Relaxed surfaces of Ag2CdSnSe4 (I-4)

Miller indices refer to the conventional cell with roughly a = 6.1 Å, c = 11.8 Å. A slab's termination, or an adsorbate's site, needn't be the most stable one. Unless it was free, the lattice is the bulk crystal's, which may come from another functional.

A (001) slab (6 Ag, 3 Cd, 12 Se and 3 Sn atoms), relaxed in r2SCAN+rVV10 with the first 14 atoms held:
24
Lattice="6.1036 0 0 0 6.1036 0 0 0 32.1601" pbc="T T F"
Se 1.575 1.492 11.614
Se 4.528 4.611 11.614
Cd 0 0 13.12
Ag 3.052 3.052 13.12
Se 4.611 1.575 14.626
Se 1.492 4.528 14.626
Ag 3.052 0 16.08
Sn 0 3.052 16.08
Se 1.476 1.56 17.534
Se 4.627 4.544 17.534
Ag 0 0 19.04
Cd 3.052 3.052 19.04
Se 4.544 1.476 20.546
Se 1.56 4.627 20.546
Ag 0 0 8.604
Se 4.278 1.658 8.646
Se 1.826 4.446 8.646
Ag 0 3.052 9.965
Sn 3.052 0 10.108
Sn 3.052 0 21.972
Ag 0 3.052 22.058
Cd 0 0 23.607
Se 1.813 1.659 23.587
Se 4.291 4.444 23.587
